Relaxed structures: amorphous Fe68P17B15

A learned potential made each cell by melting and quenching, and DFT then relaxed it at 0 K.

A cell of the glass, with its volume free (15 B, 68 Fe and 17 P atoms), relaxed in r2SCAN:
100
Lattice="10.2583 0 0 0 10.2583 0 0 0 10.2583" pbc="T T T"
B 6.52 5.58 0.02
Fe 7.805 2.412 0.054
Fe 6.209 7.657 0.138
Fe 3.414 1.456 0.396
Fe 0.986 0.587 0.467
Fe 6.836 0.277 0.727
P 3.723 3.765 0.743
Fe 0.349 5.455 0.655
P 4.909 9.367 0.785
Fe 0.075 8.229 0.944
B 6.979 4.158 0.989
Fe 1.559 3.035 1.306
Fe 2.674 9.263 1.267
P 9.687 2.005 1.353
Fe 5.766 2.478 1.443
B 8.095 8.387 1.423
Fe 5.216 5.164 1.542
Fe 4.152 7.302 1.572
B 1.939 7.367 1.881
Fe 2.62 5.347 2.005
Fe 8.849 4.358 2.067
P 9.142 6.651 2.088
Fe 9.163 10.196 2.085
Fe 4.53 0.524 2.376
Fe 6.923 6.716 2.356
B 0.742 4.447 2.559
Fe 6.571 9.127 2.744
Fe 7.922 2.073 2.759
Fe 1.95 1.179 2.911
Fe 3.86 2.962 2.867
Fe 1.057 9.146 2.995
Fe 6.552 4.23 3.25
Fe 0.746 6.395 3.316
B 3.121 9.767 3.351
Fe 10.232 2.618 3.463
Fe 3.072 7.815 3.622
P 4.352 5.063 3.663
Fe 9.047 8.348 3.748
Fe 5.958 1.606 3.977
P 7.91 0.161 4.11
Fe 1.991 3.906 4.145
B 10.112 4.609 4.137
B 8.589 3.685 4.275
Fe 8.36 5.899 4.399
P 3.75 1.265 4.488
Fe 4.912 9.502 4.624
Fe 0.071 0.548 4.665
P 0.92 7.94 4.976
Fe 6.941 7.925 4.994
Fe 2.848 5.97 5.083
P 6.664 3.319 5.233
P 4.64 7.406 5.293
Fe 2.346 9.776 5.301
Fe 4.354 3.342 5.432
Fe 8.244 1.895 5.605
Fe 5.873 5.472 5.589
Fe 0.59 5.695 5.809
Fe 0.059 3.222 5.852
Fe 2.049 1.802 5.961
Fe 8.741 9.75 6.138
Fe 9.368 7.463 6.306
B 7.542 6.485 6.415
Fe 8.298 4.568 6.456
B 0.66 9.922 6.508
Fe 5.056 1.121 6.599
P 6.517 9.674 6.559
Fe 2.364 4.162 6.779
Fe 4.165 9.052 6.953
Fe 1.763 8.207 7.155
Fe 10.136 1.324 7.342
Fe 4.003 6.589 7.259
Fe 6.391 3.118 7.44
P 4.581 4.497 7.545
B 1.399 2.711 7.884
P 8.631 2.82 7.931
P 1.993 6.04 7.937
B 8.552 6.137 7.897
Fe 7.516 8.065 7.889
Fe 0.056 4.623 7.99
Fe 2.136 0.429 8.082
Fe 3.605 2.45 8.12
Fe 6.435 5.852 8.128
Fe 7.707 0.763 8.216
Fe 9.896 9.372 8.276
B 4.154 0.425 8.417
B 5.366 7.63 8.36
Fe 0.048 6.984 8.671
Fe 5.83 9.622 8.831
P 5.754 1.599 9.201
Fe 3.716 8.582 9.241
B 1.806 2.057 9.449
Fe 8.162 4.57 9.368
Fe 2.122 4.261 9.472
P 1.478 8.967 9.512
Fe 10.189 2.823 9.613
Fe 5.418 3.773 9.583
Fe 4.378 6.017 9.637
P 8.185 9.211 9.791
Fe 8.406 6.773 10.089
Fe 2.155 6.894 10.15

A cell of the glass, with its volume free (15 B, 68 Fe and 17 P atoms), relaxed in r2SCAN:
100
Lattice="10.2791 0 0 0 10.2791 0 0 0 10.2791" pbc="T T T"
Fe 0.522 1.783 0.381
Fe 6.458 9.343 0.401
Fe 3.974 6.493 0.47
Fe 3.784 9.374 0.684
Fe 9.065 8.107 0.918
Fe 9.075 0.263 1.18
Fe 7.018 1.404 1.265
Fe 4.943 2.938 1.424
Fe 10.263 3.987 1.41
B 0.097 6.133 1.402
Fe 2.549 3.373 1.543
Fe 7.633 3.804 1.455
Fe 1.127 9.704 1.456
P 2.996 1.097 1.643
B 9.117 2.208 1.775
Fe 2.057 5.703 1.915
P 6.706 7.486 1.949
P 2.63 7.887 1.917
Fe 5.863 5.396 1.997
Fe 8.511 5.997 2.195
Fe 5.113 0.416 2.414
B 4.025 4.742 2.371
Fe 0.931 1.665 2.729
Fe 0.448 7.706 2.658
Fe 7.284 9.504 2.684
B 9.431 9.351 2.781
B 1.226 3.765 3.019
Fe 4.349 6.893 3.254
Fe 6.412 2.726 3.418
Fe 2.942 9.72 3.49
Fe 8.667 1.007 3.642
Fe 9.289 3.413 3.624
P 7.36 4.755 3.587
Fe 0.327 5.475 3.731
Fe 3.625 2.366 3.76
Fe 2.807 4.811 3.957
P 9.05 7.097 4.049
Fe 6.829 6.869 4.166
Fe 2.207 7.315 4.216
Fe 0.568 9.64 4.32
Fe 5.171 4.649 4.392
Fe 5.587 9.014 4.391
P 5.866 0.924 4.57
B 2.007 1.074 4.625
B 0.244 1.379 4.673
Fe 8.445 9.017 4.82
Fe 1.243 3.127 4.917
B 3.834 8.355 5.009
B 7.336 2.154 5.247
Fe 3.856 0.297 5.705
B 9.476 0.389 5.653
Fe 7.318 4.241 5.789
P 9.864 4.575 5.818
Fe 1.593 5.57 5.849
Fe 0.205 7.478 5.774
B 2.776 2.084 5.872
Fe 9.246 2.386 5.866
Fe 3.95 6.355 5.965
Fe 3.423 3.949 6.099
P 6.78 8.194 6.085
Fe 2.202 8.856 6.134
Fe 7.331 0.314 6.353
Fe 5.478 2.441 6.419
Fe 8.374 6.602 6.373
B 5.343 4.532 6.513
Fe 1.16 0.873 6.569
Fe 4.728 8.594 6.976
B 7.619 2.398 7.112
Fe 9.472 9.255 7.078
Fe 1.275 3.317 7.333
Fe 5.992 6.296 7.272
B 2.458 5.138 7.593
P 4.994 0.436 7.802
Fe 3.379 1.948 7.848
Fe 8.954 3.994 7.761
Fe 9.345 1.295 8.018
Fe 0.439 5.798 7.975
P 1.074 8.059 7.962
Fe 6.562 3.819 8.254
Fe 4.266 4.686 8.29
Fe 3.073 6.983 8.32
Fe 6.973 8.44 8.304
P 7.877 5.814 8.362
Fe 2.904 9.598 8.488
Fe 6.891 1.193 8.734
P 1.524 1.261 8.752
Fe 9.23 7.632 8.792
P 4.901 8.097 9.31
P 0.162 3.684 9.35
Fe 0.403 9.701 9.384
P 8.418 9.835 9.363
Fe 1.982 4.98 9.719
P 3.549 3.185 9.778
Fe 8.534 2.608 9.941
Fe 4.778 1.14 10.054
B 6.415 2.735 10.1
Fe 9.307 5.57 10.076
P 5.567 4.608 10.181
Fe 6.856 6.602 10.187
Fe 1.263 7.372 10.27

A cell of the glass, with its volume free (15 B, 68 Fe and 17 P atoms), relaxed in r2SCAN:
100
Lattice="10.2819 0 0 0 10.2819 0 0 0 10.2819" pbc="T T T"
Fe 2.025 2.393 0.223
Fe 9.804 2.838 0.345
Fe 1.017 5.197 0.265
Fe 0.423 0.316 0.408
Fe 5.889 0.912 0.386
P 9.1 8.932 0.497
Fe 3.311 0.253 0.846
Fe 8.4 4.801 0.95
Fe 3.445 4.351 1.229
P 2.83 6.472 1.217
P 4.143 2.221 1.444
Fe 0.77 7.943 1.351
B 4.935 9.415 1.427
Fe 6.131 3.295 1.557
B 10.052 6.175 1.6
Fe 5.799 7.556 1.63
Fe 7.124 9.546 1.622
Fe 8.164 1.675 1.927
P 1.149 3.564 1.93
P 5.374 5.364 2.03
Fe 8.418 7.295 2.121
Fe 3.24 8.298 2.259
Fe 0.695 1.482 2.424
P 1.675 9.754 2.544
Fe 9.616 9.679 2.677
Fe 5.449 1.052 2.815
Fe 1.337 5.542 2.843
B 9.398 5.579 3.048
Fe 7.388 4.625 3.171
Fe 2.952 2.447 3.256
Fe 9.541 3.485 3.317
B 7.056 8.189 3.395
Fe 5.204 9.113 3.626
Fe 4.883 3.973 3.732
Fe 0.271 7.565 3.743
Fe 7.465 0.013 3.843
Fe 5.87 6.589 3.923
P 9.32 1.327 3.986
P 3.825 7.281 4.06
B 8.646 8.419 4.123
Fe 7.121 2.422 4.225
B 3.623 0.857 4.505
B 4.893 2.06 4.454
P 2.6 4.588 4.504
Fe 8.237 6.32 4.557
Fe 2.886 9.261 4.617
Fe 1.337 0.92 4.703
Fe 0.21 5.206 5.022
B 6.37 5.013 5.138
Fe 2.136 6.924 5.436
Fe 7.028 8.671 5.49
Fe 9.396 9.849 5.508
Fe 3.328 2.683 5.709
Fe 4.395 5.514 5.66
Fe 5.253 0.508 5.828
Fe 8.026 4.141 5.93
Fe 9.477 2.214 5.952
Fe 5.683 3.11 6.029
Fe 9.594 7.571 6.02
Fe 4.54 8.024 6.1
P 1.196 8.908 6.083
Fe 2.874 0.379 6.614
B 7.504 2.265 6.647
P 1.222 2.543 6.567
Fe 7.138 6.649 6.636
Fe 2.034 4.632 6.689
B 6.074 4.977 6.972
B 3.249 6.384 7.174
Fe 9.579 5.121 7.273
P 8.728 0.695 7.4
B 4.659 2.041 7.499
P 5.854 9.074 7.479
Fe 1.015 6.677 7.586
Fe 4.189 4.322 7.766
B 8.971 7.009 7.843
Fe 2.725 8.373 7.85
Fe 8.034 8.817 7.854
Fe 6.511 0.98 8.015
Fe 2.737 2.255 8.184
Fe 6.426 3.381 8.216
Fe 5.193 6.764 8.185
Fe 0.121 9.071 8.262
Fe 0.352 1.365 8.431
Fe 8.739 2.979 8.355
Fe 4.323 0.146 8.59
Fe 0.896 3.788 8.626
Fe 7.632 5.382 8.661
P 2.158 0.183 9.103
Fe 3.036 5.948 9.202
B 9.533 4.68 9.42
B 2.893 3.955 9.45
Fe 4.618 2.662 9.619
P 1.441 7.493 9.621
Fe 6.019 8.913 9.714
Fe 8.385 0.518 9.758
Fe 9.397 6.848 9.868
Fe 5.574 5.094 10.031
Fe 3.715 8.265 10.13
P 7.412 2.653 10.159
P 7.079 6.957 10.202

A cell of the glass, with its volume free (15 B, 68 Fe and 17 P atoms), relaxed in r2SCAN:
100
Lattice="10.2383 0 0 0 10.2383 0 0 0 10.2383" pbc="T T T"
Fe 9.358 7.635 0.022
Fe 5.986 4.109 0.054
B 8.137 4.228 0.144
Fe 4.82 6.745 0.054
Fe 3.558 0.68 0.153
B 1.145 7.199 0.239
Fe 7.479 6.158 0.32
P 6.41 8.394 0.34
Fe 2.658 8.571 0.437
Fe 0.587 9.805 0.409
P 1.712 3.857 0.455
P 5.588 1.879 0.782
Fe 10.126 5.555 1.184
Fe 1.492 1.675 1.267
Fe 3.681 2.963 1.299
Fe 2.362 5.967 1.391
Fe 4.793 9.301 1.519
P 4.453 5.148 1.63
Fe 7.092 0.554 1.738
Fe 9.249 1.625 1.816
B 9.142 9.613 1.834
Fe 8.373 4.026 2.143
Fe 0.584 7.92 2.103
Fe 7.636 8.361 2.058
P 8.5 6.436 2.445
Fe 0.771 3.637 2.494
Fe 6.161 6.3 2.495
P 3.08 8.013 2.477
Fe 2.781 0.197 2.745
Fe 5.151 1.35 3.005
Fe 0.406 10.167 3.083
P 6.149 9.39 3.338
Fe 5.413 4.011 3.414
B 1.246 1.74 3.46
Fe 3.661 6.315 3.621
Fe 7.333 2.44 3.705
P 2.352 4.697 3.681
Fe 0.167 5.755 3.679
Fe 3.162 2.566 3.766
Fe 8.251 10.129 3.887
Fe 9.326 7.903 4.068
P 9.286 3.65 4.223
Fe 7.725 5.339 4.337
Fe 1.719 8.124 4.313
Fe 4.142 8.878 4.364
Fe 6.953 7.726 4.545
P 5.435 6.161 4.781
P 4.045 0.807 5.005
Fe 1.163 3.337 5.039
Fe 9.788 1.608 5.099
Fe 1.884 0.605 5.208
P 0.044 9.616 5.229
B 6.059 4.395 5.468
Fe 1.751 5.994 5.547
B 3.547 7.026 5.547
Fe 6.021 10.053 5.527
Fe 5.538 2.369 5.567
Fe 3.824 4.505 5.611
P 7.67 1.197 5.713
B 8.553 6.82 5.711
Fe 7.739 3.427 6.134
Fe 9.604 5.031 6.107
Fe 0.136 7.686 6.306
Fe 7.924 8.75 6.396
Fe 3.209 2.364 6.49
Fe 5.19 7.868 6.535
Fe 6.934 5.996 6.61
Fe 2.574 8.655 6.564
B 1.192 1.999 6.656
Fe 4.165 0.25 7.345
Fe 0.476 0.158 7.405
Fe 1.538 4.063 7.357
B 0.811 6.048 7.403
Fe 9.64 2.616 7.535
Fe 5.505 4.119 7.461
Fe 3.19 6.164 7.61
B 6.031 9.48 7.557
B 3.533 3.879 7.739
Fe 7.698 0.636 7.873
Fe 8.964 6.647 7.934
B 6.826 2.62 8.003
B 9.936 4.7 8.14
P 9.214 8.9 8.327
Fe 7.894 4.372 8.386
Fe 1.222 7.932 8.519
Fe 6.955 7.993 8.563
P 6.034 5.906 8.674
P 2.353 9.909 8.705
Fe 2.141 2.102 8.835
Fe 4.732 2.311 8.802
Fe 4.28 8.503 8.786
Fe 1.135 5.563 9.343
Fe 5.862 0.134 9.475
P 9.75 1.264 9.455
Fe 3.554 4.684 9.588
B 9.236 5.432 9.6
B 2.798 6.808 9.628
Fe 7.626 2.238 9.924
Fe 9.955 3.428 9.92
Fe 8.314 9.885 10.165
